Relaxed point defects in BeCd3Te4 (I-42m)

Each is one defect in a periodic cell, named by the atoms that it adds and removes. Nearby atoms may have rearranged, and its site needn't be the most stable one. Unless it was free, the lattice is the bulk crystal's, which may come from another functional.

One Cd vacancy (Be8Cd23Te32), relaxed in r2SCAN+rVV10:
63
Lattice="-12.6088 0 0 0 -12.6088 0 18.9131 18.9131 12.4987" pbc="T T T"
Be -0.025 -6.356 0.041
Be -6.307 -6.317 0.015
Cd -9.46 -3.155 0.021
Cd -3.149 -3.149 0.021
Be -6.301 0.013 0.015
Be 0.025 0.052 0.041
Cd -9.549 -9.527 0.091
Cd -3.06 -9.386 0.091
Te -7.756 -7.731 1.433
Te 1.422 -4.903 1.446
Te -1.422 -1.401 1.446
Te -4.853 1.427 1.433
Te -4.865 -4.915 1.452
Te -7.744 -1.389 1.452
Te -1.209 -7.869 1.554
Te 1.209 1.564 1.554
Cd -3.041 -6.397 3.057
Cd -6.304 -3.152 3.125
Cd 0 -3.152 3.132
Cd 3.041 0.092 3.057
Cd -6.304 3.152 3.117
Cd 3.06 -6.416 3.192
Cd -3.06 0.111 3.192
Te -1.588 1.943 4.696
Te 1.588 4.361 4.696
Te -1.725 -4.604 4.816
Te 4.541 -4.592 4.797
Te -4.541 -1.713 4.797
Te 1.725 -1.7 4.816
Te 4.553 1.73 4.804
Te -4.553 4.574 4.804
Be -3.14 -3.155 6.234
Be 3.14 -3.149 6.234
Cd 6.301 0.004 6.228
Cd -0.071 0.093 6.158
Be -3.1 3.127 6.208
Be 3.1 3.177 6.208
Cd 0.071 6.212 6.158
Cd 6.307 6.301 6.228
Te 1.734 1.722 7.68
Te 8.051 1.735 7.662
Te 4.558 4.569 7.662
Te 10.875 4.583 7.68
Te 1.716 8.024 7.653
Te 8.039 8.043 7.672
Te 4.57 10.87 7.672
Te 10.892 10.889 7.653
Cd 6.304 3.152 9.374
Cd 12.609 3.152 9.361
Cd 3.147 6.31 9.364
Cd 9.462 6.309 9.384
Cd 6.304 9.457 9.387
Cd 12.609 9.457 9.374
Cd 3.147 12.604 9.384
Cd 9.461 12.603 9.364
Te 7.721 4.899 11.086
Te 14.022 4.887 11.076
Te 4.874 7.722 11.068
Te 11.177 7.74 11.095
Te 7.735 11.191 11.068
Te 14.041 11.173 11.095
Te 4.888 14.014 11.086
Te 11.196 14.027 11.076
